Relaxed structures from a DFT study of these cases:
- the reaction Zr(CH3)2* + F* + CH4(g) → Zr(CH3)3* + HF(g) at a top Zr atom (originally bonded to already come out onto the surface, 6.4 Å from its site, and has 6 F) on fluorinated monoclinic ZrO2(-111), with 18.0 F per nm²
- the reaction Zr(CH3)3* + F* → Zr vacancy + ZrF(CH3)3(g) at a top Zr atom (originally bonded to already come out onto the surface, 6.4 Å from its site, and has 6 F) on fluorinated monoclinic ZrO2(-111), with 18.0 F per nm²
- the reaction Zr* + 4 F* → Zr vacancy + ZrF4(g) at a top Zr atom (originally bonded to already come out onto the surface, 6.4 Å from its site, and has 6 F) on fluorinated monoclinic ZrO2(-111), with 18.0 F per nm²
- the reaction Zr* + 4 F* + 3 CH4(g) → Zr vacancy + ZrF(CH3)3(g) + 3 HF(g) at a top Zr atom (originally bonded to already come out onto the surface, 6.4 Å from its site, and has 6 F) on fluorinated monoclinic ZrO2(-111), with 18.0 F per nm²
- a top Zr atom (originally bonded to already come out onto the surface, 6.4 Å from its site, and has 6 F) carrying 2 CH3 (the surface has 2 F fewer) on fluorinated monoclinic ZrO2(-111), with 18.0 F per nm²
- a top Zr atom (originally bonded to already come out onto the surface, 6.4 Å from its site, and has 6 F) carrying 3 CH3 (the surface has 3 F fewer) on fluorinated monoclinic ZrO2(-111), with 18.0 F per nm²

They can include metastable forms and reference structures, such as a clean host or a free molecule. Learned potentials proposed many of the starting structures, and made any amorphous part.

A slab (C3F45H9O48Zr36), relaxed in r2SCAN+rVV10 with the first 48 atoms held:
141
Lattice="11.9703 0 0 -4.9808 11.1149 0 0 0 30" pbc="T T F"
F 9.416 1.998 6.005
F 3.769 5.708 6.004
F -1.879 9.416 6
F 6.556 1.361 6.582
F 0.907 5.067 6.582
F 7.224 8.771 6.582
F 2.499 2.951 6.812
F 8.819 6.657 6.812
F 3.168 10.36 6.813
F -0.054 2.424 6.918
F 6.268 6.127 6.92
F 0.618 9.832 6.919
F 1.662 0.015 7.116
F 7.983 3.722 7.116
F 2.332 7.427 7.116
F 10.669 0.321 7.457
F 5.018 4.027 7.457
F -0.633 7.733 7.457
Zr 9.733 2.516 7.792
Zr 4.082 6.221 7.793
Zr -1.568 9.925 7.79
O 4.276 0.652 7.855
O -1.375 4.358 7.854
O 4.945 8.062 7.856
Zr 6.382 0.217 8.083
Zr 0.73 3.923 8.081
Zr 7.05 7.628 8.082
Zr 3.832 2.529 8.253
Zr -1.818 6.235 8.253
Zr 4.502 9.94 8.254
F 8.421 0.907 8.529
F 2.77 4.612 8.528
F -2.88 8.319 8.529
Zr 0.496 0.382 8.725
Zr 6.815 4.087 8.724
Zr 1.165 7.793 8.724
F 1.828 2.098 8.913
F 8.149 5.802 8.914
F 2.499 9.507 8.915
O 5.924 2.207 8.965
O 0.273 5.912 8.964
O 6.593 9.617 8.966
O -0.662 2.122 9.224
O 5.658 5.827 9.225
O 0.008 9.533 9.225
O 8.57 3.279 9.473
O 2.92 6.984 9.473
O -2.73 10.69 9.473
O 3.832 2.977 10.203
O -1.805 6.622 10.209
O 4.526 10.389 10.174
O 6.591 0.244 10.486
O 0.984 3.904 10.513
O 7.367 7.655 10.523
O 0.248 0.281 10.805
O 6.536 4.011 10.845
O 0.885 7.713 10.832
Zr 5.518 2.048 11.144
Zr -0.063 5.697 11.133
Zr 6.211 9.419 11.109
O 4.938 7.861 11.201
Zr -0.319 2.289 11.34
Zr 0.386 9.762 11.335
O 4.214 0.468 11.396
Zr 6.053 6.069 11.367
O 9.67 1.736 11.506
O -1.341 4.109 11.516
Zr 2.97 7.256 11.539
Zr -2.708 10.973 11.53
Zr 8.59 3.56 11.561
O 4.108 5.442 11.623
O -1.602 9.17 11.612
Zr 8.378 0.178 11.684
Zr -2.87 7.545 11.74
Zr 2.757 3.89 11.779
O 2.451 9.348 11.994
O 1.762 1.953 12.12
O 8.136 5.616 12.066
O 7.267 1.976 12.317
O 1.703 5.685 12.28
O -4.003 9.414 12.397
O 5.15 10.345 12.613
O 4.402 2.903 12.717
O -1.126 6.66 12.654
O -0.387 1.456 13.37
O 6.159 6.476 13.41
O 0.53 10.119 13.394
O 3.53 7.7 13.543
O 8.729 3.691 13.649
O 8.125 0.103 13.823
O -3.183 7.373 13.912
O -2.475 11.082 13.899
O 2.319 3.72 14.01
F 6.272 3.945 14.047
F 0.932 7.586 14.001
Zr 2.346 9.287 14.153
Zr 1.367 1.813 14.272
F 0.049 5.087 14.312
Zr 7.833 5.458 14.258
Zr 10.356 0.041 14.428
F 6.373 8.907 14.55
F 5.62 1.473 14.553
Zr 7.83 2.11 14.628
Zr -1.091 6.96 14.61
Zr -3.472 9.298 14.597
Zr 4.349 3.455 14.675
O 4.005 5.415 14.93
O -1.428 8.94 14.939
Zr 1.896 5.684 15.039
Zr 4.956 7.259 15.029
Zr -0.579 10.843 14.994
O 9.583 1.563 15.283
F 4.176 9.528 15.327
F -4.622 11.069 15.297
F 3.309 1.762 15.408
F -2.376 5.657 15.487
F 0.558 2.549 15.824
F 6.714 6.202 15.796
F 2.682 7.494 15.786
F 1.242 9.974 15.766
F 7.792 3.891 15.918
F 0.251 6.643 16.144
F -3.721 8.789 16.411
F 7.167 1.612 16.499
F 5.243 3.361 16.468
F 2.046 4.678 16.618
F 5.042 7.631 16.893
F -0.963 10.854 16.853
Zr 6.942 3.295 17.999
H 9.446 4.55 18.172
H 8.18 5.794 18.163
C 8.45 4.805 18.552
H 4.924 5.047 18.761
H 8.556 1.301 19.058
H 4.388 3.416 19.191
C 5.253 4.087 19.177
H 6.87 0.815 19.283
C 7.561 1.663 19.34
H 8.507 4.876 19.644
H 5.573 4.258 20.21
H 7.602 2.006 20.379

A slab (C3F45H9O48Zr36), relaxed in r2SCAN+rVV10 with the first 48 atoms held:
141
Lattice="11.9703 0 0 -4.9808 11.1149 0 0 0 30" pbc="T T F"
F 9.416 1.998 6.005
F 3.769 5.708 6.004
F -1.879 9.416 6
F 6.556 1.361 6.582
F 0.907 5.067 6.582
F 7.224 8.771 6.582
F 2.499 2.951 6.812
F 8.819 6.657 6.812
F 3.168 10.36 6.813
F -0.054 2.424 6.918
F 6.268 6.127 6.92
F 0.618 9.832 6.919
F 1.662 0.015 7.116
F 7.983 3.722 7.116
F 2.332 7.427 7.116
F 10.669 0.321 7.457
F 5.018 4.027 7.457
F -0.633 7.733 7.457
Zr 9.733 2.516 7.792
Zr 4.082 6.221 7.793
Zr -1.568 9.925 7.79
O 4.276 0.652 7.855
O -1.375 4.358 7.854
O 4.945 8.062 7.856
Zr 6.382 0.217 8.083
Zr 0.73 3.923 8.081
Zr 7.05 7.628 8.082
Zr 3.832 2.529 8.253
Zr -1.818 6.235 8.253
Zr 4.502 9.94 8.254
F 8.421 0.907 8.529
F 2.77 4.612 8.528
F -2.88 8.319 8.529
Zr 0.496 0.382 8.725
Zr 6.815 4.087 8.724
Zr 1.165 7.793 8.724
F 1.828 2.098 8.913
F 8.149 5.802 8.914
F 2.499 9.507 8.915
O 5.924 2.207 8.965
O 0.273 5.912 8.964
O 6.593 9.617 8.966
O -0.662 2.122 9.224
O 5.658 5.827 9.225
O 0.008 9.533 9.225
O 8.57 3.279 9.473
O 2.92 6.984 9.473
O -2.73 10.69 9.473
O 3.839 2.994 10.2
O -1.81 6.623 10.208
O 4.523 10.384 10.182
O 6.604 0.242 10.483
O 0.982 3.912 10.5
O 7.367 7.657 10.531
O 0.244 0.277 10.81
O 6.538 4.013 10.846
O 0.888 7.715 10.827
Zr 5.518 2.046 11.141
Zr -0.069 5.697 11.118
Zr 6.226 9.417 11.118
O 4.934 7.866 11.202
O 4.213 0.471 11.347
Zr -0.321 2.291 11.336
Zr 0.373 9.765 11.31
Zr 6.055 6.074 11.366
O 9.669 1.731 11.525
O -1.343 4.104 11.511
Zr 2.969 7.262 11.541
Zr -2.715 10.968 11.541
Zr 8.588 3.561 11.565
O 4.113 5.45 11.642
O -1.597 9.166 11.587
Zr 8.376 0.171 11.693
Zr 2.756 3.893 11.769
Zr -2.877 7.562 11.768
O 2.415 9.351 12.031
O 1.75 1.98 12.103
O 8.129 5.618 12.075
O 7.267 1.972 12.325
O 1.704 5.687 12.277
O -3.992 9.409 12.424
O -1.134 6.635 12.638
O 5.144 10.33 12.625
O 4.4 2.89 12.717
O -0.365 1.439 13.375
O 6.169 6.52 13.408
O 0.483 10.175 13.384
O 3.522 7.728 13.553
O 8.729 3.694 13.653
O 2.561 0.003 13.761
O 8.102 0.086 13.837
O -3.173 7.378 13.933
O 2.338 3.721 14.01
F 6.271 3.966 14.021
F 0.933 7.588 13.974
Zr 2.32 9.29 14.178
Zr 1.402 1.802 14.253
F 0.068 5.06 14.297
Zr 7.834 5.474 14.26
Zr 10.391 0.024 14.422
F 5.628 1.469 14.578
Zr 7.844 2.104 14.626
Zr -1.091 6.902 14.588
F 6.411 8.943 14.613
Zr 4.363 3.479 14.663
O -1.329 8.882 14.803
Zr -3.385 9.312 14.754
O 4.008 5.443 14.916
Zr -0.622 10.844 14.915
Zr 1.91 5.695 15.018
Zr 4.973 7.287 15.016
O 9.593 1.542 15.274
F 4.164 9.529 15.332
F -4.584 11.067 15.297
F 3.36 1.762 15.419
F -2.384 5.625 15.496
F 0.604 2.532 15.818
F 6.662 6.141 15.793
F 2.644 7.54 15.782
F 1.097 10.022 15.814
F 7.789 3.879 15.913
F 0.26 6.626 16.128
F -2.19 10.587 16.236
F -3.699 8.429 16.405
F 7.18 1.613 16.513
F 5.251 3.375 16.465
F 2.069 4.695 16.601
F 5.037 7.635 16.888
Zr 6.96 3.33 17.982
H 8.231 5.813 18.115
H 9.477 4.55 18.156
C 8.483 4.828 18.524
H 4.982 5.116 18.724
H 8.545 1.326 19.072
H 4.393 3.507 19.165
C 5.278 4.15 19.152
H 6.857 0.866 19.326
C 7.557 1.708 19.352
H 8.531 4.914 19.615
H 5.593 4.323 20.187
H 7.611 2.077 20.381

A slab (C3F45H9O48Zr36), relaxed in r2SCAN+rVV10 with the first 48 atoms held:
141
Lattice="11.9703 0 0 -4.9808 11.1149 0 0 0 30" pbc="T T F"
F 9.416 1.998 6.005
F 3.769 5.708 6.004
F -1.879 9.416 6
F 6.556 1.361 6.582
F 0.907 5.067 6.582
F 7.224 8.771 6.582
F 2.499 2.951 6.812
F 8.819 6.657 6.812
F 3.168 10.36 6.813
F -0.054 2.424 6.918
F 6.268 6.127 6.92
F 0.618 9.832 6.919
F 1.662 0.015 7.116
F 7.983 3.722 7.116
F 2.332 7.427 7.116
F 10.669 0.321 7.457
F 5.018 4.027 7.457
F -0.633 7.733 7.457
Zr 9.733 2.516 7.792
Zr 4.082 6.221 7.793
Zr -1.568 9.925 7.79
O 4.276 0.652 7.855
O -1.375 4.358 7.854
O 4.945 8.062 7.856
Zr 6.382 0.217 8.083
Zr 0.73 3.923 8.081
Zr 7.05 7.628 8.082
Zr 3.832 2.529 8.253
Zr -1.818 6.235 8.253
Zr 4.502 9.94 8.254
F 8.421 0.907 8.529
F 2.77 4.612 8.528
F -2.88 8.319 8.529
Zr 0.496 0.382 8.725
Zr 6.815 4.087 8.724
Zr 1.165 7.793 8.724
F 1.828 2.098 8.913
F 8.149 5.802 8.914
F 2.499 9.507 8.915
O 5.924 2.207 8.965
O 0.273 5.912 8.964
O 6.593 9.617 8.966
O -0.662 2.122 9.224
O 5.658 5.827 9.225
O 0.008 9.533 9.225
O 8.57 3.279 9.473
O 2.92 6.984 9.473
O -2.73 10.69 9.473
O 3.829 2.964 10.213
O -1.795 6.62 10.202
O 4.522 10.386 10.188
O 6.612 0.246 10.51
O 0.991 3.912 10.543
O 7.347 7.666 10.507
O 0.244 0.282 10.805
O 6.538 4.009 10.843
O 0.89 7.705 10.839
Zr -0.058 5.693 11.142
Zr 6.198 9.437 11.14
Zr 5.501 2.054 11.159
O 4.926 7.867 11.237
Zr -0.317 2.286 11.349
Zr 6.042 6.077 11.33
Zr 0.398 9.77 11.34
O 4.22 0.469 11.384
O 9.657 1.746 11.512
Zr 8.595 3.571 11.548
O -1.352 4.113 11.512
Zr 2.964 7.246 11.538
Zr -2.702 10.971 11.526
O 4.089 5.442 11.57
O -1.586 9.168 11.598
Zr 8.407 0.161 11.717
Zr -2.866 7.558 11.705
Zr 2.785 3.878 11.819
O 8.118 5.648 12.015
O 2.463 9.336 12.021
O 1.78 1.933 12.104
O 7.254 1.976 12.346
O 1.7 5.677 12.347
O -3.993 9.405 12.375
O -1.147 6.644 12.645
O 5.174 10.334 12.674
O 4.464 2.949 12.762
O -0.389 1.473 13.351
O 6.095 6.402 13.392
O 0.533 10.147 13.393
O 8.615 3.759 13.632
O 3.429 7.587 13.574
O -2.442 11.055 13.841
O 8.125 0.107 13.857
O -3.203 7.365 13.873
O 2.299 3.691 13.995
F 0.878 7.603 13.974
Zr 1.368 1.794 14.239
Zr 7.793 5.517 14.184
Zr 2.317 9.264 14.164
F 0.009 5.068 14.3
F 6.308 3.883 14.393
Zr 10.318 0.11 14.547
Zr 7.663 2.111 14.516
F 6.399 8.808 14.549
F 5.554 1.451 14.61
Zr -1.129 6.916 14.61
Zr -3.477 9.289 14.558
Zr 4.293 3.436 14.82
Zr 1.903 5.745 14.881
O -1.448 8.901 14.903
O 4.001 5.407 14.95
Zr 4.937 7.243 15.045
Zr -0.613 10.801 15.01
O 9.588 1.815 15.065
F 4.16 9.437 15.235
F -4.554 11.052 15.161
F 3.225 1.691 15.427
F -2.456 5.645 15.492
F 0.472 2.441 15.813
F 6.713 6.157 15.785
F 2.656 7.494 15.815
F 1.162 9.851 15.772
F 0.237 6.646 16.1
F 8.089 3.442 16.221
F 7.43 1.096 16.274
F 1.974 4.679 16.449
F -3.719 8.839 16.397
F 5.025 3.221 16.573
F 5.064 7.663 16.897
F -1.074 10.756 16.852
H 5.966 10.121 16.954
C 5.515 11.111 17.065
Zr 9.344 2.01 17.231
H -0.789 4.117 17.36
H 11.29 0.585 17.57
H 4.717 10.903 17.808
C -1.389 3.597 18.113
H 9.935 4.334 18.606
H -0.695 3.21 18.87
H 7.58 0.517 18.96
C 8.131 1.457 18.989
H 7.39 2.269 19.048
H 8.739 1.494 19.9

A slab (C3F45H9O48Zr36), relaxed in r2SCAN+rVV10 with the first 48 atoms held:
141
Lattice="11.9703 0 0 -4.9808 11.1149 0 0 0 30" pbc="T T F"
F 9.416 1.998 6.005
F 3.769 5.708 6.004
F -1.879 9.416 6
F 6.556 1.361 6.582
F 0.907 5.067 6.582
F 7.224 8.771 6.582
F 2.499 2.951 6.812
F 8.819 6.657 6.812
F 3.168 10.36 6.813
F -0.054 2.424 6.918
F 6.268 6.127 6.92
F 0.618 9.832 6.919
F 1.662 0.015 7.116
F 7.983 3.722 7.116
F 2.332 7.427 7.116
F 10.669 0.321 7.457
F 5.018 4.027 7.457
F -0.633 7.733 7.457
Zr 9.733 2.516 7.792
Zr 4.082 6.221 7.793
Zr -1.568 9.925 7.79
O 4.276 0.652 7.855
O -1.375 4.358 7.854
O 4.945 8.062 7.856
Zr 6.382 0.217 8.083
Zr 0.73 3.923 8.081
Zr 7.05 7.628 8.082
Zr 3.832 2.529 8.253
Zr -1.818 6.235 8.253
Zr 4.502 9.94 8.254
F 8.421 0.907 8.529
F 2.77 4.612 8.528
F -2.88 8.319 8.529
Zr 0.496 0.382 8.725
Zr 6.815 4.087 8.724
Zr 1.165 7.793 8.724
F 1.828 2.098 8.913
F 8.149 5.802 8.914
F 2.499 9.507 8.915
O 5.924 2.207 8.965
O 0.273 5.912 8.964
O 6.593 9.617 8.966
O -0.662 2.122 9.224
O 5.658 5.827 9.225
O 0.008 9.533 9.225
O 8.57 3.279 9.473
O 2.92 6.984 9.473
O -2.73 10.69 9.473
O 3.829 2.964 10.214
O -1.795 6.62 10.202
O 4.522 10.386 10.188
O 6.612 0.246 10.51
O 0.99 3.912 10.543
O 7.347 7.666 10.507
O 0.244 0.283 10.805
O 6.538 4.008 10.843
O 0.89 7.705 10.839
Zr -0.058 5.693 11.142
Zr 6.198 9.437 11.139
Zr 5.501 2.054 11.16
O 4.926 7.867 11.237
Zr -0.317 2.286 11.349
Zr 6.041 6.077 11.33
Zr 0.398 9.77 11.34
O 4.22 0.469 11.385
O 9.657 1.746 11.512
Zr 8.594 3.571 11.548
O -1.352 4.113 11.512
Zr 2.964 7.246 11.538
Zr -2.702 10.971 11.526
O 4.089 5.442 11.569
O -1.586 9.168 11.598
Zr 8.407 0.161 11.717
Zr -2.866 7.558 11.705
Zr 2.785 3.878 11.819
O 8.118 5.648 12.015
O 2.463 9.335 12.02
O 1.78 1.933 12.104
O 7.254 1.976 12.347
O 1.7 5.677 12.347
O -3.993 9.405 12.375
O -1.146 6.645 12.645
O 5.174 10.334 12.674
O 4.465 2.951 12.762
O -0.388 1.471 13.35
O 6.095 6.401 13.391
O 0.533 10.146 13.393
O 8.615 3.759 13.633
O 3.43 7.587 13.573
O -2.442 11.055 13.841
O 8.125 0.107 13.857
O -3.204 7.366 13.872
O 2.299 3.691 13.995
F 0.879 7.602 13.976
Zr 1.368 1.794 14.24
Zr 7.792 5.517 14.183
Zr 2.317 9.264 14.163
F 0.008 5.067 14.3
F 6.309 3.882 14.398
Zr 10.318 0.109 14.547
Zr 7.664 2.11 14.517
F 6.398 8.807 14.548
F 5.554 1.45 14.611
Zr -1.128 6.916 14.609
Zr -3.477 9.289 14.558
Zr 4.292 3.435 14.821
O 4.001 5.406 14.95
Zr 1.902 5.743 14.883
O -1.448 8.901 14.905
Zr 4.936 7.243 15.045
Zr -0.613 10.799 15.01
O 9.589 1.815 15.064
F 4.159 9.437 15.234
F -4.555 11.052 15.163
F 3.224 1.691 15.428
F -2.456 5.645 15.492
F 0.47 2.441 15.813
F 6.715 6.159 15.784
F 2.656 7.492 15.815
F 1.162 9.85 15.771
F 0.236 6.644 16.101
F 8.094 3.441 16.225
F 7.431 1.094 16.272
F -3.72 8.839 16.397
F 1.973 4.676 16.451
F 5.021 3.22 16.575
F 5.065 7.663 16.896
H 5.958 10.114 16.949
F -1.069 10.758 16.853
C 5.511 11.106 17.063
Zr 9.35 2.01 17.231
H -0.796 4.138 17.372
H 11.288 0.573 17.572
H 4.711 10.899 17.803
C -1.37 3.583 18.12
H 9.962 4.292 18.662
H -0.65 3.174 18.841
H 7.587 0.52 18.961
C 8.132 1.464 18.986
H 7.386 2.271 19.035
H 8.736 1.511 19.901

A slab (C3F45H9O48Zr36), relaxed in r2SCAN+rVV10 with the first 48 atoms held:
141
Lattice="11.9703 0 0 -4.9808 11.1149 0 0 0 30" pbc="T T F"
F 9.416 1.998 6.005
F 3.769 5.708 6.004
F -1.879 9.416 6
F 6.556 1.361 6.582
F 0.907 5.067 6.582
F 7.224 8.771 6.582
F 2.499 2.951 6.812
F 8.819 6.657 6.812
F 3.168 10.36 6.813
F -0.054 2.424 6.918
F 6.268 6.127 6.92
F 0.618 9.832 6.919
F 1.662 0.015 7.116
F 7.983 3.722 7.116
F 2.332 7.427 7.116
F 10.669 0.321 7.457
F 5.018 4.027 7.457
F -0.633 7.733 7.457
Zr 9.733 2.516 7.792
Zr 4.082 6.221 7.793
Zr -1.568 9.925 7.79
O 4.276 0.652 7.855
O -1.375 4.358 7.854
O 4.945 8.062 7.856
Zr 6.382 0.217 8.083
Zr 0.73 3.923 8.081
Zr 7.05 7.628 8.082
Zr 3.832 2.529 8.253
Zr -1.818 6.235 8.253
Zr 4.502 9.94 8.254
F 8.421 0.907 8.529
F 2.77 4.612 8.528
F -2.88 8.319 8.529
Zr 0.496 0.382 8.725
Zr 6.815 4.087 8.724
Zr 1.165 7.793 8.724
F 1.828 2.098 8.913
F 8.149 5.802 8.914
F 2.499 9.507 8.915
O 5.924 2.207 8.965
O 0.273 5.912 8.964
O 6.593 9.617 8.966
O -0.662 2.122 9.224
O 5.658 5.827 9.225
O 0.008 9.533 9.225
O 8.57 3.279 9.473
O 2.92 6.984 9.473
O -2.73 10.69 9.473
O 3.848 2.951 10.197
O -1.816 6.653 10.201
O 4.521 10.39 10.203
O 6.682 0.223 10.54
O 0.986 3.94 10.504
O 7.328 7.63 10.56
O 0.221 0.304 10.831
O 6.557 4.002 10.814
O 0.896 7.708 10.842
Zr 5.574 2.001 11.104
Zr -0.123 5.739 11.144
Zr 6.22 9.442 11.159
O 4.262 0.473 11.287
Zr -0.258 2.345 11.304
Zr 6.032 6.06 11.339
O 4.916 7.861 11.302
O -1.401 4.144 11.36
Zr 0.395 9.774 11.379
Zr 8.618 3.531 11.486
Zr 2.963 7.246 11.519
O 9.748 1.739 11.631
O 4.062 5.435 11.561
O -1.566 9.16 11.592
Zr -2.687 11.003 11.566
Zr 8.456 0.135 11.803
Zr 2.756 3.845 11.751
Zr -2.858 7.597 11.781
O 1.756 1.929 12.064
O 8.097 5.556 12.11
O 2.486 9.286 12.09
O 7.333 1.993 12.34
O 1.656 5.66 12.332
O -3.962 9.416 12.352
O 4.568 3.002 12.644
O -1.2 6.611 12.68
O 5.144 10.289 12.688
F -0.192 2.694 13.386
O 6.03 6.354 13.414
O 0.498 10.147 13.41
O 2.747 0.12 13.654
F 8.825 3.693 13.708
O 3.268 7.345 13.687
O 2.451 3.733 13.898
O -3.251 7.45 13.907
O 8.086 0.016 13.995
F 0.745 7.587 14.001
O 0.183 0.147 14.249
Zr 7.729 5.537 14.196
Zr 2.152 9.202 14.206
Zr 1.452 1.745 14.384
F 0.034 5.271 14.537
Zr 2.062 5.712 14.549
Zr 4.579 3.353 14.564
F 6.297 8.812 14.551
Zr -3.54 9.519 14.641
O 5.607 1.479 14.716
Zr 7.554 2.009 14.653
O 6.563 3.877 14.679
Zr -1.252 7.024 14.695
Zr 5.257 10.881 14.722
F 9.733 1.712 14.862
O -1.488 9.011 14.934
O 4.08 5.301 15.107
Zr 4.94 7.159 15.117
Zr -0.662 10.946 15.169
F 4.023 9.182 15.29
F 3.318 2.005 15.521
F 9.431 5.568 15.45
F 6.786 6.37 15.809
F 1.154 9.897 15.814
F 2.272 7.496 15.873
F -2.856 11.061 15.929
F 0.676 2.457 15.954
F -3.849 8.673 16.319
F 7.719 1.829 16.53
F 1.723 5.195 16.463
F -0.27 6.996 16.464
F 5.712 10.643 16.553
F 4.451 0.114 17.04
F 4.734 7.256 16.999
Zr 1.383 6.845 18.015
H 3.258 8.991 18.126
H 1.604 9.577 18.434
C 2.306 8.751 18.605
H 3.503 5.308 18.824
H -1.012 7.844 19.038
H 2.045 4.367 19.194
C 2.481 5.369 19.224
H -1.051 6.077 19.158
C -0.414 6.959 19.284
H 2.482 8.69 19.687
H 2.552 5.688 20.269
H -0.124 7.021 20.338

A slab (C3F45H9O48Zr36), relaxed in r2SCAN+rVV10 with the first 48 atoms held:
141
Lattice="11.9703 0 0 -4.9808 11.1149 0 0 0 30" pbc="T T F"
F 9.416 1.998 6.005
F 3.769 5.708 6.004
F -1.879 9.416 6
F 6.556 1.361 6.582
F 0.907 5.067 6.582
F 7.224 8.771 6.582
F 2.499 2.951 6.812
F 8.819 6.657 6.812
F 3.168 10.36 6.813
F -0.054 2.424 6.918
F 6.268 6.127 6.92
F 0.618 9.832 6.919
F 1.662 0.015 7.116
F 7.983 3.722 7.116
F 2.332 7.427 7.116
F 10.669 0.321 7.457
F 5.018 4.027 7.457
F -0.633 7.733 7.457
Zr 9.733 2.516 7.792
Zr 4.082 6.221 7.793
Zr -1.568 9.925 7.79
O 4.276 0.652 7.855
O -1.375 4.358 7.854
O 4.945 8.062 7.856
Zr 6.382 0.217 8.083
Zr 0.73 3.923 8.081
Zr 7.05 7.628 8.082
Zr 3.832 2.529 8.253
Zr -1.818 6.235 8.253
Zr 4.502 9.94 8.254
F 8.421 0.907 8.529
F 2.77 4.612 8.528
F -2.88 8.319 8.529
Zr 0.496 0.382 8.725
Zr 6.815 4.087 8.724
Zr 1.165 7.793 8.724
F 1.828 2.098 8.913
F 8.149 5.802 8.914
F 2.499 9.507 8.915
O 5.924 2.207 8.965
O 0.273 5.912 8.964
O 6.593 9.617 8.966
O -0.662 2.122 9.224
O 5.658 5.827 9.225
O 0.008 9.533 9.225
O 8.57 3.279 9.473
O 2.92 6.984 9.473
O -2.73 10.69 9.473
O 3.83 2.94 10.212
O -1.811 6.656 10.196
O 4.529 10.406 10.191
O 6.652 0.245 10.513
O 0.979 3.872 10.52
O 7.355 7.627 10.542
O 0.237 0.309 10.822
O 6.563 4 10.814
O 0.874 7.723 10.831
Zr 5.558 2.021 11.1
Zr -0.075 5.716 11.137
Zr 6.208 9.415 11.121
O 4.943 7.846 11.22
Zr -0.257 2.333 11.321
Zr 6.027 6.053 11.346
O 4.24 0.48 11.351
O -1.396 4.138 11.377
Zr 0.398 9.768 11.353
Zr 8.626 3.534 11.486
Zr 2.958 7.231 11.549
Zr -2.69 11.007 11.537
O 9.744 1.735 11.627
O 4.098 5.419 11.57
O -1.58 9.174 11.63
Zr -2.854 7.572 11.748
Zr 8.429 0.144 11.768
Zr 2.757 3.885 11.827
O 2.456 9.328 12.014
O 8.096 5.559 12.127
O 1.763 1.881 12.177
O 1.701 5.668 12.156
O 7.328 1.995 12.338
O -3.969 9.412 12.326
O 4.587 2.997 12.667
O -1.198 6.613 12.663
O 5.131 10.26 12.658
F -0.241 2.665 13.425
O 5.984 6.288 13.445
O 0.528 10.163 13.387
O 3.502 7.62 13.561
F 8.849 3.678 13.723
O 2.679 0.025 13.878
O -3.266 7.461 13.897
O 8.118 0.021 13.951
O 2.478 3.707 13.965
F 0.786 7.678 13.964
O 0.167 0.128 14.137
Zr 7.71 5.546 14.216
Zr 2.238 9.16 14.152
F 0.152 5.195 14.265
Zr 1.388 1.788 14.437
Zr -3.518 9.467 14.481
Zr 7.628 2.011 14.649
Zr 4.608 3.316 14.588
Zr -1.11 6.976 14.632
F 6.286 8.796 14.608
Zr 5.264 10.784 14.635
O 6.593 3.855 14.693
O 5.678 1.454 14.795
F 9.792 1.637 14.876
O -1.509 8.936 14.971
Zr 4.771 7.048 15.147
Zr -0.537 10.886 15.06
O 4.028 5.156 15.332
F -2.462 5.589 15.402
F 3.969 9.275 15.432
F 3.357 1.905 15.496
Zr 1.821 5.18 15.53
F 0.841 3.244 15.793
F 6.795 6.396 15.81
F 2.542 7.155 15.753
F 1.2 9.833 15.806
F 1.329 0.757 16.229
F 0.124 6.485 16.229
F -3.886 9.325 16.417
F 7.81 1.891 16.534
F 5.895 10.789 16.55
F -1.015 10.841 16.909
F 4.897 7.514 16.987
F 2.103 4.792 17.34
Zr -4.409 10.846 18.103
H 1.288 2.404 18.629
H 2.722 1.364 18.664
H -2.437 9.046 18.898
H 10.146 0.853 19.047
C 1.671 1.436 18.967
H 7.953 8.253 19.069
C -3.474 9.192 19.22
H 5.101 10.206 19.204
C 5.746 11.084 19.332
H 1.624 1.409 20.06
H -3.472 9.419 20.292
H 10.987 0.054 20.392
